Relaxed structures from a DFT study of interstitial H near the interface of Al2O3 on As-terminated In0.5Ga0.5As(001)

They can include metastable forms and reference structures, such as a clean host or a free molecule. Learned potentials proposed many of the starting structures, and made any amorphous part.

A periodic cell (Al58As56Ga24H5In24O81, net moment 1 μB), relaxed in r2SCAN:
248
Lattice="11.849 0 0 0 11.7451 0 -0.5169 -0.4714 31.2563" pbc="T T T"
As 0.905 0.732 0.186
As 7.873 2 0.248
As 4.157 4.722 0.213
As 1.472 7.32 0.24
As 8.04 7.759 0.265
H 5.27 5.746 0.389
As 10.518 4.807 0.452
As 3.558 9.504 0.607
As 9.579 9.675 0.648
In -0.013 2.748 1.553
Ga 8.492 -0.02 1.729
In 5.676 2.99 1.668
In 5.792 8.69 1.657
Ga 2.568 11.527 1.68
Ga 2.656 5.861 1.84
Ga 8.89 6.007 1.874
In 11.745 8.618 1.854
As 4.094 1.34 3.019
As 10.064 1.41 3.076
As 7.364 4.42 3.118
As 1.413 4.236 3.208
As 4.191 7.223 3.242
As 7.244 10.204 3.245
As 1.358 10.173 3.351
As 10.157 7.303 3.465
Ga 2.818 2.802 4.628
Ga 8.696 2.855 4.572
In 11.569 -0.052 4.683
In 5.637 -0.039 4.659
In 5.74 5.745 4.72
Ga 2.804 8.697 4.703
In 11.714 5.675 4.774
Ga 8.677 8.774 4.757
As 1.42 1.365 6.112
As 7.324 1.396 6.078
As 4.154 4.239 6.15
As 10.025 4.255 6.156
As 1.449 7.216 6.166
As 7.313 7.261 6.167
As 4.129 10.191 6.167
As 10.045 10.211 6.2
Ga 2.755 -0.105 7.62
Ga 8.666 -0.064 7.601
In 5.756 2.806 7.64
In 11.675 2.814 7.61
Ga 2.791 5.733 7.603
Ga 8.681 5.778 7.61
In 11.668 8.691 7.623
In 5.73 8.731 7.652
As 4.144 1.337 9.1
As 10.06 1.355 9.064
As 1.412 4.3 9.074
As 7.326 4.318 9.093
As 4.136 7.201 9.063
As 10.048 7.23 9.088
As 1.411 10.166 9.094
As 7.338 10.212 9.093
Ga 2.78 2.832 10.534
Ga 8.719 2.841 10.515
Ga 2.771 8.648 10.533
In 5.752 -0.105 10.608
In 11.65 -0.11 10.553
In 11.626 5.731 10.551
In 5.702 5.761 10.582
Ga 8.695 8.732 10.56
As 1.387 1.404 11.988
As 7.37 1.429 12.018
As 10.075 4.225 12.041
As 1.371 7.195 11.998
As 7.309 7.248 12.007
As 4.181 10.069 11.986
As 10.079 10.182 12.045
As 4.128 4.26 12.059
Ga 2.792 -0.14 13.298
Ga 8.661 5.727 13.402
Ga 8.761 -0.001 13.48
Ga 2.674 5.693 13.479
In -0.185 8.669 13.509
In -0.168 2.809 13.6
In 5.799 2.86 13.561
In 5.753 8.662 13.596
As 4.144 1.257 14.781
As 1.432 10.264 14.812
As 4.009 7.135 14.926
As 9.974 7.151 14.87
As 7.416 10.29 14.889
As 10.127 1.355 15.141
As 1.391 4.266 15.132
As 7.326 4.437 15.055
Ga 8.786 8.792 16.31
Ga 2.856 8.876 16.273
In 5.627 -0.188 16.373
Ga 2.79 2.539 16.399
Ga 8.703 2.943 16.469
In 11.531 5.796 16.484
In -0.089 -0.221 16.609
In 5.517 5.736 16.568
As 0.761 7.987 17.497
As 6.595 7.978 17.509
H 8.428 0.337 17.735
As 4.571 3.532 17.732
As 2.125 0.591 17.765
As 7.322 1.377 17.767
As 10.644 9.475 17.921
As 4.681 9.607 17.865
As 10.002 4.51 18.243
H 1.083 7.698 18.949
Al 3.026 3.941 19.433
O 9.622 -0.244 19.742
O 1.424 4.659 19.745
O 6.894 5.888 19.815
Al -0.15 3.747 19.859
Al 6.932 7.837 19.906
O 0.007 1.961 19.957
Al 8.649 5.706 19.973
Al 1.585 1.056 20.064
Al 7.468 1.746 20.199
O 6.96 9.609 20.184
O 4.533 0.343 20.312
O 8.785 7.477 20.414
Al 10.414 1.054 20.497
O 9.142 2.337 20.513
Al 8.351 10.663 20.515
O 2.758 2.479 20.609
O 3.838 5.148 20.56
Al 5.643 10.814 20.615
O 6.087 2.786 20.711
Al 4.492 1.946 20.785
O 7.143 0.162 20.943
Al 5.491 5.738 20.871
Al 2.148 5.824 21.039
O 5.469 7.506 21.076
O 1.163 -0.119 21.271
O 2.652 7.504 21.396
O 11.159 3.866 21.586
O 8.758 4.963 21.605
O 0.402 6.386 21.586
Al 9.872 8.236 21.666
O -0.281 8.895 21.835
O 9.151 9.861 21.876
Al 9.349 3.325 22.009
Al 4.157 8.306 22.003
O 4.749 10.021 22
O 10.513 0.745 22.277
O 6.258 5.126 22.402
Al 1.103 7.849 22.374
Al 0.688 10.4 22.362
O 4.402 2.648 22.507
Al 6.181 3.327 22.459
O 1.989 4.745 22.5
O 7.804 2.551 22.63
Al 0.192 4.995 22.627
Al 2.714 3.196 22.818
Al 7.949 5.911 22.923
O 9.349 7.15 23.007
O 1.963 9.385 23.025
Al 9.764 10.845 23.208
Al 11.409 1.835 23.36
O 1.24 2.4 23.367
Al 4.806 10.954 23.563
O 5.906 0.728 23.705
O 10.107 3.004 23.669
O 4.128 7.7 23.705
O 11.443 10.74 23.806
O 8.487 0.009 23.984
Al 7.487 1.465 23.992
O 3.547 0.482 24.107
O 1.248 7.284 24.068
O 7.136 7.089 24.196
O 6.125 3.129 24.302
O -0.381 5.162 24.321
Al 4.652 1.903 24.425
O 8.328 4.858 24.387
O 6.153 9.99 24.351
O 9.091 9.433 24.534
O 3.238 3.279 24.635
Al 8.858 7.708 24.645
Al 2.601 8.533 24.566
Al 5.442 7.192 24.76
O 3.783 9.939 24.844
Al 9.977 4.298 24.892
Al 7.735 10.438 24.94
O -0.092 1.399 25.065
Al 6.701 4.595 25.101
O 5.166 5.485 25.231
Al 1.492 2.385 25.279
Al 0.844 6.088 25.32
Al -0.123 -0.313 25.406
Al 3.027 -0.329 25.663
O 7.94 1.649 25.783
Al 3.662 4.616 25.785
O 2.494 5.852 25.915
O 1.361 10.694 25.928
O 9.571 6.955 26.016
Al 5.338 9.842 25.976
O 4.984 1.859 26.228
O 2.458 1.268 26.282
O 0.952 3.648 26.332
O 5.388 8.087 26.299
O 2.236 8.364 26.316
O 9.895 3.442 26.431
O 10.312 -0.043 26.478
Al 9.585 1.626 26.56
O 7.116 10.303 26.575
Al 6.58 2.274 26.745
O 6.83 4.042 26.739
O 0.313 6.647 26.912
O 4.404 11.069 26.877
Al 10.636 7.451 27.311
O 11.153 9.171 27.33
Al 1.151 9.476 27.321
O 3.715 3.818 27.375
Al 3.518 2.036 27.503
Al 2.14 6.854 27.545
Al 5.255 7.607 28.026
Al 10.635 10.768 28.002
Al 1.06 3.722 28.078
Al 9.71 3.686 28.239
O 3.906 6.515 28.227
Al 7.659 10.056 28.247
O 9.423 1.906 28.338
Al 6.775 4.767 28.342
O 6.933 2.022 28.424
O 6.602 6.508 28.4
O 8.247 8.48 28.41
O 0.475 11.113 28.361
O 1.867 2.151 28.619
O 1.895 5.192 28.643
Al 4.755 11.225 28.63
O 1.809 8.419 28.656
O 9.057 11.098 28.73
O 11.306 4.171 28.82
O 8.475 4.848 28.764
O 4.744 9.144 28.779
O 4.46 1.329 28.869
Al 3.678 4.851 28.91
O 10.205 6.778 28.939
O 6.54 11.206 29.002
Al 8.331 6.875 29.076
Al 8.034 0.809 29.199
O 2.992 11.031 29.186
Al 1.567 0.461 29.307
O 5.459 4.06 29.257
Al 3.09 9.26 29.526
Al 5.679 2.311 29.69
Al 11.228 5.645 29.929
H 9.423 9.422 30.461
H 9.001 3.506 30.923

A periodic cell (Al58As56Ga24H5In24O81, charge +1), relaxed in r2SCAN:
248
Lattice="11.849 0 0 0 11.7451 0 -0.5169 -0.4714 31.2563" pbc="T T T"
As 0.933 0.722 0.21
As 7.694 1.759 0.182
As 4.139 4.682 0.189
As 8.12 7.724 0.26
As 10.658 4.811 0.396
H 5.25 5.698 0.407
As 0.679 6.463 0.478
H 8.501 2.962 0.61
As 3.474 9.334 0.617
As 9.631 9.646 0.672
In -0.002 2.741 1.56
In 5.786 8.68 1.558
Ga 2.633 11.432 1.6
In 5.599 2.97 1.813
Ga 2.625 5.677 1.908
Ga 9.02 5.928 1.86
In 11.732 8.548 1.909
Ga 8.668 11.547 2.009
As 4.062 1.246 3.06
As 7.402 4.388 3.116
As 10.116 1.398 3.153
As 4.181 7.159 3.186
As 1.419 4.092 3.321
As 1.398 10.107 3.318
As 7.206 10.084 3.299
As 10.137 7.256 3.532
Ga 8.677 2.807 4.631
Ga 2.828 2.692 4.722
In 5.708 5.688 4.709
Ga 2.809 8.609 4.696
In 5.64 11.646 4.704
In 11.602 11.581 4.716
In 11.718 5.618 4.807
Ga 8.653 8.688 4.832
As 7.319 1.338 6.114
As 1.414 1.267 6.17
As 4.168 4.171 6.183
As 10.022 4.204 6.187
As 1.455 7.16 6.186
As 7.275 7.176 6.2
As 4.116 10.114 6.175
As 10.037 10.147 6.231
In 11.667 2.751 7.641
Ga 2.794 5.675 7.626
Ga 8.67 5.715 7.644
Ga 8.669 11.627 7.637
In 5.758 2.748 7.687
In 11.67 8.627 7.652
In 5.713 8.67 7.683
Ga 2.757 11.552 7.665
As 4.139 1.272 9.125
As 10.053 1.302 9.096
As 1.407 4.246 9.089
As 7.323 4.264 9.13
As 4.124 7.145 9.093
As 10.038 7.175 9.107
As 1.403 10.098 9.131
As 7.328 10.157 9.109
Ga 8.718 2.793 10.55
In 5.75 -0.16 10.639
In 11.648 -0.16 10.58
Ga 2.775 2.779 10.552
In 5.696 5.713 10.61
In 11.622 5.679 10.573
Ga 2.764 8.589 10.571
Ga 8.688 8.684 10.58
As 1.381 1.361 12.006
As 7.362 1.384 12.04
As 1.359 7.146 12.026
As 7.3 7.208 12.026
As 4.174 10.02 12.013
As 4.117 4.213 12.075
As 10.071 4.183 12.067
As 10.069 10.138 12.062
Ga 2.786 -0.18 13.318
Ga 8.655 5.694 13.418
Ga 8.757 -0.039 13.499
Ga 2.669 5.647 13.501
In -0.192 8.636 13.529
In -0.168 2.768 13.622
In 5.791 2.822 13.578
In 5.747 8.617 13.625
As 4.131 1.227 14.796
As 1.42 10.235 14.833
As 9.963 7.124 14.883
As 7.41 10.256 14.903
As 3.999 7.09 14.952
As 7.314 4.407 15.065
As 10.124 1.319 15.157
As 1.386 4.229 15.155
Ga 2.843 8.842 16.285
Ga 8.78 8.766 16.325
In 5.618 -0.218 16.377
Ga 2.777 2.501 16.419
Ga 8.697 2.916 16.468
In 11.525 5.774 16.489
In -0.095 -0.249 16.637
In 5.518 5.702 16.597
As 0.751 7.958 17.514
As 6.577 7.964 17.509
H 8.418 0.312 17.732
As 2.123 0.566 17.795
As 7.314 1.353 17.76
As 4.558 3.488 17.768
As 10.636 9.446 17.941
As 4.659 9.59 17.871
As 9.978 4.507 18.237
H 1.076 7.666 18.965
Al 3.003 3.976 19.431
O 9.612 -0.229 19.728
O 1.403 4.687 19.738
Al -0.168 3.765 19.848
O 6.878 5.91 19.818
Al 6.92 7.863 19.9
O 0.001 1.98 19.953
Al 8.633 5.725 19.956
Al 1.576 1.077 20.08
Al 7.471 1.761 20.179
O 6.942 9.638 20.169
O 4.528 0.387 20.297
O 8.771 7.5 20.392
Al 10.406 1.068 20.482
O 9.138 2.351 20.507
O 3.821 5.187 20.546
Al 8.335 10.687 20.503
Al 5.629 10.849 20.602
Al 4.511 2.005 20.725
O 2.74 2.527 20.663
O 6.115 2.827 20.691
O 7.133 0.187 20.946
Al 5.476 5.768 20.869
Al 2.129 5.868 21.026
O 5.458 7.536 21.079
O 1.145 -0.09 21.286
O 2.634 7.544 21.396
O 11.151 3.881 21.579
O 8.749 4.978 21.586
O 0.386 6.415 21.586
Al 9.851 8.266 21.643
O -0.302 8.917 21.835
O 9.13 9.89 21.87
Al 9.341 3.343 21.999
Al 4.145 8.345 21.991
O 4.737 10.063 21.995
O 10.498 0.759 22.265
Al 6.189 3.352 22.445
O 6.247 5.155 22.401
Al 1.082 7.874 22.379
Al 0.657 10.423 22.36
O 4.429 2.681 22.48
O 1.989 4.783 22.483
O 7.803 2.573 22.634
Al 0.19 5.011 22.611
Al 2.714 3.208 22.692
Al 7.937 5.924 22.896
O 9.295 7.185 22.977
O 1.937 9.419 23.024
Al 9.744 10.879 23.198
Al 11.417 1.866 23.315
O 1.247 2.435 23.288
Al 4.802 11.003 23.555
O 5.901 0.767 23.742
O 10.105 3.018 23.661
O 4.108 7.746 23.699
O 11.416 10.755 23.808
O 8.483 0.042 24.007
Al 7.484 1.5 24
O 3.54 0.541 24.092
O 1.242 7.313 24.081
O 7.098 7.073 24.224
O 6.126 3.176 24.304
O -0.397 5.191 24.301
Al 4.642 1.969 24.408
O 8.327 4.88 24.361
O 6.141 10.025 24.35
Al 2.59 8.588 24.541
O 9.065 9.454 24.525
O 3.228 3.318 24.591
Al 8.82 7.732 24.613
Al 5.399 7.212 24.763
O 3.773 9.995 24.83
Al 9.965 4.319 24.874
Al 7.722 10.462 24.944
O -0.041 1.435 25.007
Al 6.687 4.669 25.07
Al 1.533 2.42 25.18
O 5.118 5.507 25.246
Al 0.835 6.084 25.308
Al -0.123 -0.259 25.38
Al 3.023 -0.271 25.641
O 7.914 1.689 25.798
Al 3.613 4.633 25.777
O 2.498 5.926 25.929
O 1.362 10.767 25.922
O 9.578 6.982 25.956
Al 5.319 9.873 25.965
O 4.949 1.994 26.246
O 0.995 3.72 26.216
O 2.459 1.328 26.258
O 5.33 8.116 26.298
O 2.248 8.464 26.302
O 9.875 3.483 26.427
O 10.329 0.052 26.47
Al 9.557 1.69 26.559
O 7.11 10.276 26.584
Al 6.567 2.371 26.729
O 6.835 4.132 26.723
O 0.32 6.71 26.903
O 4.416 11.138 26.859
Al 10.614 7.558 27.223
O 11.162 9.257 27.249
Al 1.153 9.577 27.322
O 3.524 3.875 27.429
Al 2.171 7.014 27.446
Al 3.506 2.055 27.502
Al 1.115 3.67 27.955
Al 5.224 7.649 28.029
Al 10.637 10.829 27.969
O 3.849 6.56 28.24
Al 7.692 10.043 28.244
O 9.384 1.956 28.343
Al 9.704 3.738 28.264
Al 6.772 4.887 28.311
O 6.904 2.083 28.415
O 6.613 6.619 28.405
O 8.413 8.5 28.399
O 0.475 11.141 28.364
O 1.856 2.144 28.598
O 1.791 8.467 28.644
Al 4.755 11.24 28.617
O 11.363 4.125 28.66
O 8.476 4.934 28.747
O 1.707 5.296 28.695
O 9.059 11.136 28.697
O 10.358 6.779 28.823
O 4.727 9.191 28.771
O 4.456 1.367 28.882
Al 3.617 4.92 28.943
O 6.557 11.224 28.99
Al 8.024 0.841 29.12
Al 8.458 6.882 29.08
O 5.431 4.159 29.192
O 2.991 11.06 29.182
Al 1.561 0.474 29.33
Al -0.061 5.754 29.31
Al 5.641 2.425 29.645
Al 3.076 9.293 29.57
H 9.444 9.54 30.51

A periodic cell (Al58As56Ga24H5In24O81, charge -1), relaxed in r2SCAN:
248
Lattice="11.849 0 0 0 11.7451 0 -0.5169 -0.4714 31.2563" pbc="T T T"
As 3.93 4.774 0.051
As 1.001 0.653 0.266
As 8.198 7.61 0.298
As 8.3 1.298 0.412
As 10.657 4.673 0.424
H 5.24 5.467 0.376
As 0.632 6.353 0.482
As 3.592 9.347 0.6
As 9.788 9.458 0.696
H 9.22 2.417 0.829
In 6.025 2.65 1.214
In 5.902 8.649 1.545
In 0.061 2.65 1.639
Ga 2.793 11.449 1.62
Ga 2.662 5.711 1.845
Ga 9.055 5.779 1.908
In 0.008 8.444 1.928
Ga 8.974 11.392 2.026
As 4.315 1.297 2.907
As 7.433 4.172 2.993
As 4.274 7.127 3.162
As 10.315 1.265 3.325
As 1.532 4.078 3.298
As 1.528 10.046 3.303
As 7.366 10.025 3.294
As 10.213 7.167 3.529
Ga 3.012 2.655 4.602
Ga 8.771 2.728 4.596
In 5.822 5.564 4.578
In 5.748 11.614 4.597
Ga 2.931 8.567 4.685
In -0.042 5.55 4.801
Ga 8.734 8.606 4.821
In -0.051 11.48 4.812
As 7.402 1.269 6.1
As 4.274 4.136 6.147
As 4.242 10.096 6.145
As 1.611 1.244 6.152
As 10.099 4.144 6.182
As 1.547 7.114 6.171
As 7.349 7.067 6.154
As 10.129 10.063 6.242
In -0.072 2.687 7.579
In 5.848 2.699 7.644
Ga 2.886 5.626 7.59
Ga 8.754 5.661 7.621
In -0.089 8.56 7.648
In 5.81 8.6 7.616
Ga 8.757 11.569 7.61
Ga 2.896 11.523 7.651
As 4.24 1.248 9.139
As 10.143 1.263 9.069
As 1.487 4.198 9.066
As 7.398 4.217 9.118
As 4.204 7.113 9.071
As 10.111 7.126 9.111
As 1.497 10.067 9.108
As 7.403 10.096 9.085
Ga 2.845 2.746 10.539
Ga 8.795 2.75 10.523
In -0.152 5.624 10.549
Ga 2.839 8.556 10.546
In -0.124 11.543 10.549
In 5.765 5.672 10.58
Ga 8.76 8.645 10.562
In 5.838 11.534 10.616
As 1.435 1.333 11.998
As 7.43 1.351 12.031
As 1.419 7.113 12.009
As 7.355 7.177 12.015
As 4.233 9.998 12.006
As 4.172 4.194 12.07
As 10.128 4.152 12.062
As 10.13 10.117 12.051
Ga 2.837 11.542 13.306
Ga 8.704 5.665 13.405
Ga 8.816 -0.063 13.491
Ga 2.716 5.623 13.493
In -0.138 8.604 13.503
In -0.122 2.736 13.614
In 5.841 2.791 13.554
In 5.799 8.589 13.606
As 4.166 1.216 14.796
As 1.455 10.218 14.819
As 4.038 7.076 14.944
As 10.004 7.109 14.873
As 7.454 10.238 14.895
As 7.343 4.39 15.056
As 10.155 1.311 15.168
As 1.415 4.211 15.156
Ga 2.874 8.829 16.267
Ga 8.817 8.75 16.32
In 5.657 -0.234 16.36
Ga 2.801 2.483 16.421
Ga 8.714 2.913 16.473
In 11.545 5.757 16.491
In 5.548 5.691 16.592
In -0.065 11.479 16.624
As 0.778 7.948 17.509
As 6.6 7.963 17.51
H 8.42 0.327 17.764
As 2.126 0.561 17.812
As 7.312 1.363 17.766
As 4.548 3.503 17.788
As 10.665 9.435 17.94
As 4.675 9.588 17.856
As 9.947 4.543 18.251
H 1.107 7.66 18.961
Al 2.967 4.001 19.428
O 9.59 -0.212 19.74
O 1.364 4.712 19.731
O 6.846 5.938 19.834
O -0.043 2.006 19.945
Al -0.209 3.793 19.855
Al 6.887 7.891 19.909
Al 8.6 5.757 19.989
Al 1.533 1.104 20.081
Al 7.427 1.788 20.189
O 6.91 9.667 20.179
O 4.505 0.417 20.308
O 8.735 7.536 20.409
Al 10.366 1.096 20.496
O 9.09 2.378 20.523
O 3.778 5.225 20.536
Al 8.304 10.718 20.515
O 2.699 2.549 20.633
Al 5.601 10.88 20.626
Al 4.466 2.038 20.733
O 6.078 2.851 20.702
Al 5.433 5.801 20.874
O 7.103 0.215 20.957
Al 2.085 5.905 21.014
O 5.413 7.571 21.073
O 1.084 -0.055 21.292
O 2.592 7.584 21.38
O 11.103 3.909 21.581
O 8.702 5.012 21.623
O 0.338 6.452 21.558
Al 9.798 8.306 21.671
O -0.356 8.954 21.831
O 9.08 9.934 21.895
Al 9.283 3.366 22.022
Al 4.102 8.377 21.996
O 4.694 10.096 22.005
O 10.45 0.8 22.276
O 6.19 5.184 22.401
Al 1.036 7.916 22.357
Al 0.587 10.464 22.376
O 4.374 2.734 22.47
Al 6.138 3.384 22.458
O 1.941 4.835 22.477
Al 0.134 5.057 22.601
O 7.751 2.603 22.667
Al 2.679 3.273 22.727
Al 7.871 5.955 22.939
O 9.245 7.225 22.997
O 1.881 9.459 23.015
Al 9.664 10.925 23.242
Al 11.372 1.913 23.315
O 1.196 2.504 23.275
Al 4.74 11.046 23.571
O 10.053 3.054 23.673
O 4.056 7.766 23.696
O 5.831 0.811 23.762
O 11.346 10.783 23.824
O 1.188 7.343 24.043
O 8.425 0.129 24.055
O 3.48 0.59 24.101
Al 7.389 1.574 24.077
O 7.037 7.147 24.182
O 6.075 3.194 24.308
O 11.367 5.243 24.276
O 8.252 4.911 24.411
O 6.083 10.087 24.362
Al 4.587 2.009 24.462
Al 2.529 8.619 24.54
O 8.986 9.528 24.523
O 3.185 3.373 24.595
Al 8.735 7.805 24.614
Al 5.35 7.222 24.76
O 3.706 10.031 24.824
Al 9.91 4.34 24.899
O -0.061 1.458 24.978
Al 7.65 10.538 24.979
Al 1.467 2.47 25.172
Al 6.641 4.624 25.163
O 5.097 5.518 25.283
Al 0.772 6.118 25.273
Al -0.186 -0.213 25.395
Al 2.96 -0.226 25.649
Al 3.549 4.687 25.802
O 7.76 1.68 25.918
O 2.438 5.986 25.88
O 1.301 10.823 25.934
O 9.458 7.062 25.973
Al 5.255 9.904 25.975
O 2.398 1.387 26.24
O 0.896 3.792 26.162
O 4.879 2.088 26.296
O 5.281 8.144 26.272
O 2.167 8.518 26.292
O 9.786 3.49 26.442
O 10.266 0.121 26.473
Al 9.423 1.712 26.629
O 7.035 10.295 26.603
O 6.791 4.103 26.807
O 0.231 6.791 26.813
O 4.366 11.199 26.835
Al 6.464 2.355 26.964
Al 10.544 7.608 27.208
O 11.086 9.314 27.236
Al 1.082 9.633 27.335
O 3.332 3.943 27.443
Al 2.069 7.059 27.432
Al 3.382 2.126 27.523
Al 1.062 3.76 27.912
Al 5.165 7.685 28.006
Al 10.555 10.874 27.973
O 3.764 6.636 28.166
Al 9.63 3.768 28.314
Al 7.606 10.085 28.272
O 9.265 2.002 28.387
Al 6.692 4.918 28.373
O 6.545 6.655 28.404
O 8.321 8.543 28.445
O 0.39 11.193 28.367
Al 4.675 -0.43 28.608
O 1.729 2.191 28.57
O 11.3 4.172 28.636
O 1.576 5.446 28.61
O 1.714 8.517 28.64
O 6.78 2.153 28.689
O 4.672 9.239 28.712
O 8.975 11.175 28.669
O 4.336 1.417 28.846
O 8.411 4.98 28.775
O 10.305 6.825 28.806
Al 3.513 5.052 28.972
O 6.47 11.277 29
O 5.267 4.252 29.128
Al 8.397 6.917 29.101
O 2.911 11.082 29.137
Al 1.49 0.514 29.342
Al 7.943 0.855 29.254
Al -0.141 5.791 29.334
Al 3.034 9.321 29.549
Al 5.342 2.555 29.812
H 9.526 9.427 30.537

A periodic cell (Al58As56Ga24H5In24O81, net moment 1 μB), relaxed in r2SCAN:
248
Lattice="11.849 0 0 0 11.7451 0 -0.5169 -0.4714 31.2563" pbc="T T T"
As 1.01 0.639 0.254
As 8.21 7.591 0.294
As 10.675 4.638 0.404
H 5.28 5.318 0.35
As 8.419 1.416 0.521
As 0.678 6.309 0.463
As 3.6 9.29 0.573
As 9.813 9.421 0.69
In 5.898 8.584 1.541
In 0.02 2.607 1.63
Ga 2.78 11.375 1.575
Ga 2.689 5.548 1.797
In 6.341 2.436 1.858
Ga 9.133 5.803 1.89
In 0.052 8.402 1.916
Ga 8.846 11.298 1.959
As 4.28 1.191 2.993
As 4.251 7.046 3.113
As 7.55 4.318 3.188
As 10.219 1.226 3.254
As 1.519 4.003 3.297
As 1.537 10.023 3.3
As 7.328 9.952 3.317
As 10.256 7.163 3.543
Ga 2.994 2.637 4.657
Ga 8.824 2.717 4.678
In 5.778 5.612 4.673
Ga 2.929 8.507 4.662
In 5.755 11.532 4.688
In -0.016 5.518 4.803
Ga 8.748 8.577 4.836
In 11.768 11.46 4.762
As 1.58 1.202 6.148
As 7.41 1.249 6.124
As 4.268 4.107 6.185
As 10.148 4.127 6.225
As 1.556 7.085 6.178
As 7.362 7.073 6.199
As 4.221 10.018 6.169
As 10.131 10.054 6.239
In -0.051 2.656 7.629
Ga 2.883 5.607 7.621
Ga 8.757 5.634 7.648
In -0.084 8.543 7.648
Ga 8.765 11.549 7.633
In 5.85 2.669 7.679
In 5.816 8.583 7.676
Ga 2.873 11.475 7.655
As 4.225 1.21 9.134
As 10.147 1.237 9.09
As 1.495 4.181 9.093
As 7.401 4.193 9.135
As 4.205 7.083 9.097
As 10.116 7.11 9.113
As 1.489 10.036 9.124
As 7.41 10.089 9.111
Ga 8.799 2.728 10.543
Ga 2.851 2.717 10.556
In -0.154 5.609 10.568
In 5.769 5.646 10.608
Ga 2.84 8.531 10.567
Ga 8.764 8.624 10.579
In -0.123 11.517 10.574
In 5.832 11.519 10.637
As 1.437 1.311 12.009
As 7.427 1.334 12.042
As 1.419 7.093 12.023
As 7.359 7.158 12.025
As 4.234 9.975 12.018
As 10.129 4.131 12.072
As 4.176 4.163 12.082
As 10.13 10.092 12.065
Ga 2.839 11.521 13.319
Ga 8.706 5.647 13.418
Ga 8.814 -0.083 13.502
Ga 2.718 5.597 13.503
In -0.137 8.584 13.521
In -0.12 2.716 13.627
In 5.844 2.771 13.576
In 5.802 8.568 13.623
As 4.166 1.195 14.804
As 1.454 10.201 14.828
As 4.04 7.051 14.95
As 10.004 7.091 14.88
As 7.454 10.221 14.903
As 7.345 4.374 15.065
As 10.155 1.291 15.173
As 1.417 4.191 15.163
Ga 8.818 8.733 16.327
Ga 2.874 8.807 16.269
Ga 2.799 2.461 16.429
In 5.655 11.493 16.37
Ga 8.716 2.897 16.48
In 11.548 5.741 16.497
In 5.55 5.672 16.606
In -0.066 11.461 16.636
As 0.781 7.93 17.512
As 6.599 7.949 17.509
H 8.42 0.309 17.764
As 2.129 0.541 17.819
As 7.313 1.346 17.766
As 4.547 3.48 17.795
As 10.666 9.416 17.946
As 4.669 9.567 17.855
As 9.946 4.529 18.244
H 1.113 7.644 18.963
Al 2.966 3.998 19.427
O 9.592 -0.225 19.732
O 1.363 4.707 19.724
Al -0.207 3.783 19.848
O 6.844 5.934 19.83
O -0.04 1.996 19.942
Al 6.887 7.888 19.908
Al 8.598 5.753 19.978
Al 1.533 1.093 20.086
Al 7.431 1.781 20.187
O 6.908 9.665 20.171
O 4.51 0.414 20.3
O 8.734 7.531 20.407
Al 10.367 1.084 20.487
O 9.096 2.37 20.512
O 3.777 5.222 20.532
Al 8.305 10.711 20.512
O 2.697 2.547 20.645
Al 5.606 10.879 20.629
Al 4.472 2.037 20.716
O 6.084 2.85 20.691
Al 5.433 5.799 20.87
O 7.108 0.21 20.961
Al 2.082 5.904 21.009
O 5.414 7.568 21.072
O 1.087 -0.061 21.3
O 2.591 7.582 21.382
O 11.103 3.905 21.571
O 8.706 5.009 21.611
O 0.337 6.451 21.553
Al 9.8 8.301 21.668
O -0.357 8.951 21.839
O 9.077 9.926 21.894
Al 9.286 3.363 22.006
Al 4.103 8.375 21.991
O 4.699 10.093 22.005
O 10.447 0.786 22.267
Al 6.143 3.382 22.445
O 6.195 5.183 22.397
Al 1.034 7.908 22.363
Al 0.585 10.459 22.382
O 4.381 2.728 22.462
O 1.936 4.825 22.466
Al 0.131 5.054 22.591
O 7.753 2.598 22.652
Al 2.674 3.257 22.691
Al 7.88 5.955 22.924
O 9.247 7.224 22.998
O 1.876 9.452 23.023
Al 9.663 10.919 23.238
Al 11.368 1.899 23.304
O 1.194 2.49 23.263
Al 4.747 11.045 23.567
O 10.051 3.043 23.658
O 4.059 7.768 23.694
O 5.836 0.81 23.755
O 11.344 10.787 23.83
O 1.196 7.324 24.048
O 8.43 0.125 24.057
O 3.485 0.588 24.087
Al 7.397 1.569 24.061
O 7.039 7.135 24.187
O 6.08 3.196 24.296
O 11.366 5.236 24.268
Al 4.588 2.013 24.436
O 8.265 4.91 24.392
O 6.088 10.09 24.371
Al 2.532 8.611 24.536
O 8.985 9.524 24.53
O 3.182 3.375 24.577
Al 8.735 7.8 24.616
Al 5.351 7.227 24.756
O 3.707 10.032 24.821
Al 9.913 4.328 24.879
O -0.075 1.472 24.981
Al 7.655 10.54 24.991
Al 1.461 2.483 25.147
Al 6.646 4.64 25.127
O 5.098 5.522 25.277
Al 0.785 6.085 25.276
Al -0.193 -0.202 25.398
Al 2.954 -0.224 25.629
Al 3.554 4.685 25.781
O 7.768 1.682 25.905
O 2.458 5.996 25.888
O 1.296 10.833 25.936
O 9.448 7.072 25.99
Al 5.251 9.913 25.974
O 0.91 3.823 26.138
O 2.385 1.392 26.212
O 4.878 2.101 26.28
O 5.277 8.153 26.268
O 2.166 8.529 26.288
O 9.797 3.489 26.43
O 10.261 0.123 26.487
Al 9.424 1.715 26.627
O 7.034 10.313 26.62
O 6.816 4.119 26.773
O 0.241 6.78 26.816
O 4.357 11.21 26.831
Al 6.473 2.373 26.924
Al 10.562 7.612 27.196
O 11.085 9.32 27.24
Al 1.078 9.641 27.327
O 3.331 3.945 27.432
Al 2.084 7.073 27.42
Al 3.369 2.127 27.481
Al 1.071 3.77 27.893
Al 5.177 7.704 28
Al 10.549 10.879 27.986
O 3.773 6.659 28.188
Al 9.638 3.785 28.289
Al 6.723 4.956 28.32
Al 7.604 10.124 28.295
O 9.25 2.026 28.386
O 6.573 6.689 28.379
O 0.388 11.196 28.371
O 1.717 2.192 28.547
O 8.323 8.588 28.494
Al 4.676 -0.42 28.599
O 11.308 4.19 28.616
O 1.595 5.449 28.611
O 1.717 8.526 28.634
O 6.765 2.184 28.662
O 4.688 9.262 28.708
O 8.978 11.212 28.71
O 4.309 1.427 28.817
O 8.43 5.005 28.754
O 10.319 6.85 28.808
O 6.469 -0.42 29.017
Al 3.51 5.061 28.956
O 5.291 4.311 29.077
Al 8.412 6.941 29.085
O 2.919 11.09 29.152
Al 1.493 0.52 29.325
Al 7.932 0.899 29.273
Al -0.125 5.806 29.305
Al 3.043 9.324 29.532
Al 5.29 2.619 29.676
H 9.513 9.41 30.532
H 5.692 2.176 31.145
As 3.481 4.114 31.248
